Relaxed structures from a DFT study of Al(C2H5)2Cp adsorbed on Al-terminated γ-TiAl(110)

They can include metastable forms and reference structures, such as a clean host or a free molecule. Learned potentials proposed many of the starting structures, and made any amorphous part.

A slab (Al65C9H15Ti48), relaxed in rev-vdW-DF2 with the first 64 atoms held:
137
Lattice="13.8647 0 0 -4.3372 13.1689 0 0 0 27.5" pbc="T T F"
Al 5.795 0.823 6
Al 12.727 0.823 6
Al 3.519 2.469 6
Al 10.452 2.469 6
Al 1.244 4.115 6
Al 8.177 4.115 6
Al -1.031 5.761 6
Al 5.901 5.761 6
Al 3.626 7.407 6
Al 10.559 7.407 6
Al 1.351 9.054 6
Al 8.283 9.054 6
Al -0.924 10.7 6
Al 6.008 10.7 6
Al -3.2 12.346 6
Al 3.733 12.346 6
Ti 3.466 0 7.404
Ti 10.399 0 7.404
Ti 1.191 1.646 7.404
Ti 8.123 1.646 7.404
Ti -1.084 3.292 7.404
Ti 5.848 3.292 7.404
Ti 3.573 4.938 7.404
Ti 10.505 4.938 7.404
Ti 1.298 6.584 7.404
Ti 8.23 6.584 7.404
Ti -0.978 8.23 7.404
Ti 5.955 8.23 7.404
Ti -3.253 9.877 7.404
Ti 3.679 9.877 7.404
Ti 1.404 11.523 7.404
Ti 8.337 11.523 7.404
Al 5.795 0.823 8.808
Al 12.727 0.823 8.808
Al 3.519 2.469 8.808
Al 10.452 2.469 8.808
Al 1.244 4.115 8.808
Al 8.177 4.115 8.808
Al -1.031 5.761 8.808
Al 5.901 5.761 8.808
Al 3.626 7.407 8.808
Al 10.559 7.407 8.808
Al 1.351 9.054 8.808
Al 8.283 9.054 8.808
Al -0.924 10.7 8.808
Al 6.008 10.7 8.808
Al -3.2 12.346 8.808
Al 3.733 12.346 8.808
Ti 3.466 0 10.212
Ti 10.399 0 10.212
Ti 1.191 1.646 10.212
Ti 8.123 1.646 10.212
Ti -1.084 3.292 10.212
Ti 5.848 3.292 10.212
Ti 3.573 4.938 10.212
Ti 10.505 4.938 10.212
Ti 1.298 6.584 10.212
Ti 8.23 6.584 10.212
Ti -0.978 8.23 10.212
Ti 5.955 8.23 10.212
Ti -3.253 9.877 10.212
Ti 3.679 9.877 10.212
Ti 1.404 11.523 10.212
Ti 8.337 11.523 10.212
Al 5.792 0.82 11.62
Al 12.739 0.832 11.645
Al 10.453 2.467 11.633
Al 1.242 4.101 11.623
Al 8.173 4.112 11.631
Al -1.034 5.763 11.622
Al 5.904 5.753 11.629
Al 3.628 7.407 11.623
Al 10.556 7.409 11.628
Al 1.353 9.056 11.622
Al 8.283 9.052 11.626
Al -0.924 10.707 11.626
Al 6.011 10.696 11.626
Al 3.736 12.343 11.627
Al -3.195 12.366 11.647
Al 3.499 2.462 11.65
Ti 8.125 1.641 13.037
Ti 12.769 3.289 13.046
Ti 3.583 4.942 13.037
Ti 10.502 4.939 13.047
Ti 1.302 6.596 13.032
Ti 8.227 6.58 13.05
Ti -0.978 8.239 13.031
Ti 5.952 8.214 13.046
Ti -3.247 9.893 13.04
Ti 3.682 9.868 13.042
Ti 1.408 11.519 13.032
Ti 8.341 11.524 13.035
Ti 6.069 13.166 13.047
Ti 3.464 0.003 13.06
Ti 5.827 3.27 13.059
Ti 1.178 1.644 13.198
Al 5.818 0.802 14.327
Al 1.243 4.191 14.316
Al -1.038 5.781 14.331
Al 8.283 9.055 14.348
Al -0.912 10.697 14.343
Al 12.713 0.827 14.437
Al 10.443 2.464 14.363
Al 8.168 4.107 14.361
Al 5.894 5.739 14.371
Al 3.623 7.398 14.365
Al 10.557 7.421 14.357
Al 1.352 9.054 14.354
Al 6.016 10.692 14.355
Al 3.742 12.337 14.355
Al 3.547 2.471 14.53
Al -3.181 12.346 14.502
Al 1.444 2.116 16.099
H 4.308 3.111 16.443
H 9.703 10.718 16.513
H 0.952 4.717 16.628
H 4.404 0.358 16.684
H -0.486 3.722 16.744
C 3.536 2.385 16.783
C 9.718 11.767 16.801
H 7.534 12.307 16.798
C 0.584 3.744 17.021
C 8.564 12.604 16.983
H -1.998 12.105 17.243
C -3.014 12.491 17.181
C 4.238 1.171 17.414
C 13.325 0.659 17.48
C 0.907 0.65 17.567
H 3.056 2.997 17.568
H 5.221 1.437 17.835
H 12.683 1.496 17.753
H 3.643 0.742 18.233
H 1.443 1.208 18.342
C 0.723 3.818 18.553
H 1.776 3.846 18.881
H 0.249 4.728 18.957
H 0.249 2.962 19.055

A slab (Al65C9H15Ti48), relaxed in rev-vdW-DF2 with the first 64 atoms held:
137
Lattice="13.8647 0 0 -4.3372 13.1689 0 0 0 27.5" pbc="T T F"
Al 5.795 0.823 6
Al 12.727 0.823 6
Al 3.519 2.469 6
Al 10.452 2.469 6
Al 1.244 4.115 6
Al 8.177 4.115 6
Al -1.031 5.761 6
Al 5.901 5.761 6
Al 3.626 7.407 6
Al 10.559 7.407 6
Al 1.351 9.054 6
Al 8.283 9.054 6
Al -0.924 10.7 6
Al 6.008 10.7 6
Al -3.2 12.346 6
Al 3.733 12.346 6
Ti 3.466 0 7.404
Ti 10.399 0 7.404
Ti 1.191 1.646 7.404
Ti 8.123 1.646 7.404
Ti -1.084 3.292 7.404
Ti 5.848 3.292 7.404
Ti 3.573 4.938 7.404
Ti 10.505 4.938 7.404
Ti 1.298 6.584 7.404
Ti 8.23 6.584 7.404
Ti -0.978 8.23 7.404
Ti 5.955 8.23 7.404
Ti -3.253 9.877 7.404
Ti 3.679 9.877 7.404
Ti 1.404 11.523 7.404
Ti 8.337 11.523 7.404
Al 5.795 0.823 8.808
Al 12.727 0.823 8.808
Al 3.519 2.469 8.808
Al 10.452 2.469 8.808
Al 1.244 4.115 8.808
Al 8.177 4.115 8.808
Al -1.031 5.761 8.808
Al 5.901 5.761 8.808
Al 3.626 7.407 8.808
Al 10.559 7.407 8.808
Al 1.351 9.054 8.808
Al 8.283 9.054 8.808
Al -0.924 10.7 8.808
Al 6.008 10.7 8.808
Al -3.2 12.346 8.808
Al 3.733 12.346 8.808
Ti 3.466 0 10.212
Ti 10.399 0 10.212
Ti 1.191 1.646 10.212
Ti 8.123 1.646 10.212
Ti -1.084 3.292 10.212
Ti 5.848 3.292 10.212
Ti 3.573 4.938 10.212
Ti 10.505 4.938 10.212
Ti 1.298 6.584 10.212
Ti 8.23 6.584 10.212
Ti -0.978 8.23 10.212
Ti 5.955 8.23 10.212
Ti -3.253 9.877 10.212
Ti 3.679 9.877 10.212
Ti 1.404 11.523 10.212
Ti 8.337 11.523 10.212
Al 5.775 0.831 11.621
Al 12.725 0.819 11.634
Al 3.512 2.48 11.633
Al 10.456 2.459 11.618
Al 1.239 4.124 11.637
Al -1.031 5.764 11.644
Al 5.921 5.767 11.619
Al 3.645 7.419 11.612
Al 8.293 9.03 11.627
Al 1.354 9.074 11.613
Al -0.938 10.72 11.63
Al 6.006 10.68 11.605
Al -3.206 12.341 11.639
Al 3.717 12.338 11.607
Al 8.189 4.113 11.655
Al 10.573 7.377 11.654
Ti 8.082 1.61 13
Ti 5.858 3.31 13.037
Ti 3.599 4.972 13.031
Ti 1.361 6.644 13.018
Ti 5.99 8.233 13.02
Ti -0.954 8.293 13.03
Ti 3.676 9.881 13.019
Ti 1.385 11.549 13.038
Ti 8.317 11.467 13.034
Ti 6.036 13.094 12.999
Ti 3.452 0.036 13.066
Ti 1.172 1.656 13.064
Ti 12.769 3.295 13.072
Ti 10.508 4.883 13.103
Ti 8.266 6.557 13.082
Ti 10.582 9.808 13.081
Al 12.699 0.774 14.341
Al 10.391 2.273 14.294
Al 1.268 4.16 14.35
Al 5.922 5.806 14.338
Al -0.881 5.89 14.336
Al 3.662 7.434 14.347
Al 5.988 10.687 14.331
Al 3.715 12.34 14.347
Al 5.801 0.867 14.374
Al 3.519 2.508 14.364
Al 1.363 9.089 14.355
Al -0.945 10.718 14.356
Al -3.229 12.323 14.351
Al 8.277 9.041 14.544
Al 10.637 7.411 14.575
Al 8.174 4.046 14.734
Al 11.223 4.393 15.59
C 7.955 3.821 16.743
H 8.524 6.492 16.721
C 8.988 7.474 16.784
C 8.295 8.717 16.792
H 8.164 2.752 16.937
H 5.778 3.613 16.851
C 10.379 7.746 16.884
H 7.218 8.818 16.939
C 10.533 9.164 17.042
C 9.276 9.753 16.993
H 11.148 7.013 17.122
H -2.382 9.684 17.147
H 9.06 10.818 17.057
H 6.348 5.262 17.156
H 12.528 3.251 17.34
C 6.588 4.194 17.323
H 8.748 4.377 17.277
C 11.623 3.873 17.473
H 10.827 3.177 17.79
H -1.211 5.641 18.27
H 6.531 4.025 18.411
C 11.869 4.924 18.561
H 10.96 5.502 18.786
H 12.194 4.456 19.504

A slab (Al65C9H15Ti48), relaxed in rev-vdW-DF2 with the first 64 atoms held:
137
Lattice="13.8647 0 0 -4.3372 13.1689 0 0 0 27.5" pbc="T T F"
Al 5.795 0.823 6
Al 12.727 0.823 6
Al 3.519 2.469 6
Al 10.452 2.469 6
Al 1.244 4.115 6
Al 8.177 4.115 6
Al -1.031 5.761 6
Al 5.901 5.761 6
Al 3.626 7.407 6
Al 10.559 7.407 6
Al 1.351 9.054 6
Al 8.283 9.054 6
Al -0.924 10.7 6
Al 6.008 10.7 6
Al -3.2 12.346 6
Al 3.733 12.346 6
Ti 3.466 0 7.404
Ti 10.399 0 7.404
Ti 1.191 1.646 7.404
Ti 8.123 1.646 7.404
Ti -1.084 3.292 7.404
Ti 5.848 3.292 7.404
Ti 3.573 4.938 7.404
Ti 10.505 4.938 7.404
Ti 1.298 6.584 7.404
Ti 8.23 6.584 7.404
Ti -0.978 8.23 7.404
Ti 5.955 8.23 7.404
Ti -3.253 9.877 7.404
Ti 3.679 9.877 7.404
Ti 1.404 11.523 7.404
Ti 8.337 11.523 7.404
Al 5.795 0.823 8.808
Al 12.727 0.823 8.808
Al 3.519 2.469 8.808
Al 10.452 2.469 8.808
Al 1.244 4.115 8.808
Al 8.177 4.115 8.808
Al -1.031 5.761 8.808
Al 5.901 5.761 8.808
Al 3.626 7.407 8.808
Al 10.559 7.407 8.808
Al 1.351 9.054 8.808
Al 8.283 9.054 8.808
Al -0.924 10.7 8.808
Al 6.008 10.7 8.808
Al -3.2 12.346 8.808
Al 3.733 12.346 8.808
Ti 3.466 0 10.212
Ti 10.399 0 10.212
Ti 1.191 1.646 10.212
Ti 8.123 1.646 10.212
Ti -1.084 3.292 10.212
Ti 5.848 3.292 10.212
Ti 3.573 4.938 10.212
Ti 10.505 4.938 10.212
Ti 1.298 6.584 10.212
Ti 8.23 6.584 10.212
Ti -0.978 8.23 10.212
Ti 5.955 8.23 10.212
Ti -3.253 9.877 10.212
Ti 3.679 9.877 10.212
Ti 1.404 11.523 10.212
Ti 8.337 11.523 10.212
Al 5.795 0.809 11.62
Al 12.727 0.838 11.615
Al 3.516 2.459 11.616
Al 10.447 2.486 11.626
Al 1.236 4.111 11.618
Al -1.043 5.759 11.617
Al 5.911 5.767 11.647
Al 3.63 7.401 11.636
Al 1.354 9.049 11.629
Al 8.279 9.045 11.62
Al -0.911 10.696 11.617
Al 6.011 10.695 11.627
Al 3.735 12.339 11.628
Al -3.193 12.357 11.611
Al 8.176 4.137 11.653
Al 10.531 7.411 11.671
Ti 10.405 0.015 13.026
Ti 1.189 1.646 13.03
Ti 8.123 1.648 13.029
Ti 5.83 3.255 13.016
Ti 12.768 3.303 13.031
Ti 3.548 4.911 13.032
Ti 1.282 6.57 13.029
Ti -0.991 8.224 13.03
Ti -3.226 9.922 13
Ti 8.359 11.574 13.021
Ti -0.868 13.15 13.039
Ti 10.492 4.972 13.089
Ti 5.95 8.212 13.077
Ti 3.693 9.866 13.059
Ti 1.412 11.504 13.053
Ti 8.196 6.599 13.224
Al 10.457 2.477 14.331
Al -1.027 5.741 14.327
Al 8.327 9.182 14.286
Al 6.026 10.728 14.327
Al 5.8 0.814 14.351
Al 12.728 0.84 14.353
Al 3.514 2.45 14.351
Al 1.239 4.106 14.351
Al 5.805 5.684 14.403
Al 3.598 7.378 14.36
Al 1.341 9.032 14.361
Al -0.934 10.669 14.362
Al -3.192 12.355 14.357
Al 3.744 12.351 14.359
Al 8.165 4.097 14.5
Al 10.565 7.469 14.743
Al 7.713 7.067 15.874
H 7.645 2.461 16.497
C 10.98 7.663 16.733
H 7.719 9.587 16.675
C 7.508 3.51 16.753
H 5.271 3.706 16.808
H -2.018 9.665 16.8
H -1.912 7.159 16.888
H 6.17 8.81 16.863
C 6.247 4.151 16.984
H 9.6 4.205 17.128
C 8.53 4.407 17.128
C 7.25 8.661 17.067
H 10.114 9.644 17.136
H 10.257 7.06 17.312
C -2.815 9.083 17.297
C 6.492 5.427 17.492
C 7.925 5.623 17.552
H 5.737 6.14 17.822
H 8.427 6.352 18.186
H -2.598 9.097 18.379
C 7.503 8.622 18.58
H 8.57 8.483 18.815
H 6.946 7.812 19.075
H 7.192 9.563 19.062

A slab (Al65C9H15Ti48), relaxed in rev-vdW-DF2 with the first 64 atoms held:
137
Lattice="13.8647 0 0 -4.3372 13.1689 0 0 0 27.5" pbc="T T F"
Al 5.795 0.823 6
Al 12.727 0.823 6
Al 3.519 2.469 6
Al 10.452 2.469 6
Al 1.244 4.115 6
Al 8.177 4.115 6
Al -1.031 5.761 6
Al 5.901 5.761 6
Al 3.626 7.407 6
Al 10.559 7.407 6
Al 1.351 9.054 6
Al 8.283 9.054 6
Al -0.924 10.7 6
Al 6.008 10.7 6
Al -3.2 12.346 6
Al 3.733 12.346 6
Ti 3.466 0 7.404
Ti 10.399 0 7.404
Ti 1.191 1.646 7.404
Ti 8.123 1.646 7.404
Ti -1.084 3.292 7.404
Ti 5.848 3.292 7.404
Ti 3.573 4.938 7.404
Ti 10.505 4.938 7.404
Ti 1.298 6.584 7.404
Ti 8.23 6.584 7.404
Ti -0.978 8.23 7.404
Ti 5.955 8.23 7.404
Ti -3.253 9.877 7.404
Ti 3.679 9.877 7.404
Ti 1.404 11.523 7.404
Ti 8.337 11.523 7.404
Al 5.795 0.823 8.808
Al 12.727 0.823 8.808
Al 3.519 2.469 8.808
Al 10.452 2.469 8.808
Al 1.244 4.115 8.808
Al 8.177 4.115 8.808
Al -1.031 5.761 8.808
Al 5.901 5.761 8.808
Al 3.626 7.407 8.808
Al 10.559 7.407 8.808
Al 1.351 9.054 8.808
Al 8.283 9.054 8.808
Al -0.924 10.7 8.808
Al 6.008 10.7 8.808
Al -3.2 12.346 8.808
Al 3.733 12.346 8.808
Ti 3.466 0 10.212
Ti 10.399 0 10.212
Ti 1.191 1.646 10.212
Ti 8.123 1.646 10.212
Ti -1.084 3.292 10.212
Ti 5.848 3.292 10.212
Ti 3.573 4.938 10.212
Ti 10.505 4.938 10.212
Ti 1.298 6.584 10.212
Ti 8.23 6.584 10.212
Ti -0.978 8.23 10.212
Ti 5.955 8.23 10.212
Ti -3.253 9.877 10.212
Ti 3.679 9.877 10.212
Ti 1.404 11.523 10.212
Ti 8.337 11.523 10.212
Al 5.797 0.822 11.628
Al 12.725 0.824 11.623
Al 3.523 2.468 11.621
Al 10.449 2.477 11.629
Al 1.247 4.129 11.622
Al 8.181 4.118 11.631
Al 5.901 5.764 11.633
Al 3.614 7.399 11.645
Al 10.562 7.41 11.621
Al 1.346 9.033 11.647
Al 8.28 9.056 11.627
Al -0.925 10.692 11.625
Al 6.005 10.703 11.626
Al -3.202 12.343 11.622
Al 3.733 12.347 11.626
Al -1.01 5.769 11.651
Ti 10.401 0.016 13.046
Ti 1.187 1.633 13.032
Ti 8.126 1.651 13.05
Ti 5.852 3.292 13.047
Ti 12.771 3.287 13.036
Ti 3.585 4.942 13.045
Ti 8.23 6.589 13.037
Ti 5.948 8.234 13.047
Ti 3.675 9.876 13.035
Ti 10.609 9.879 13.033
Ti 1.398 11.506 13.039
Ti 8.334 11.531 13.042
Ti -0.871 13.16 13.031
Ti 10.527 4.961 13.059
Ti -0.975 8.226 13.062
Ti 1.311 6.586 13.198
Al 3.527 2.449 14.331
Al 1.246 4.038 14.313
Al 10.537 7.428 14.329
Al -0.938 10.702 14.342
Al 3.732 12.344 14.349
Al 5.796 0.81 14.357
Al 12.73 0.832 14.365
Al 10.459 2.491 14.371
Al 8.187 4.124 14.361
Al 5.911 5.766 14.364
Al 3.641 7.403 14.434
Al 8.275 9.062 14.355
Al 6 10.707 14.355
Al -3.201 12.345 14.354
Al -1.056 5.759 14.535
Al 1.333 9.054 14.504
Al 1.052 6.112 16.1
H 12.058 5.084 16.441
H 2.237 10.694 16.509
H 1.56 3.52 16.637
H 2.995 4.522 16.741
H -1.956 7.824 16.716
C -1.043 5.816 16.783
H 4.438 9.15 16.798
C 2.243 9.645 16.796
C 1.926 4.495 17.026
C 3.415 8.833 16.987
C 1.125 8.899 17.18
H 0.101 9.261 17.236
C -1.757 7.01 17.436
C 3.016 7.603 17.487
H -0.547 5.202 17.555
C 1.569 7.582 17.572
H 3.675 6.781 17.764
H 11.14 6.72 17.875
H -1.155 7.447 18.246
H 1.042 7.014 18.345
C 1.797 4.426 18.558
H 0.747 4.404 18.893
H 2.271 3.517 18.962
H 2.277 5.283 19.053
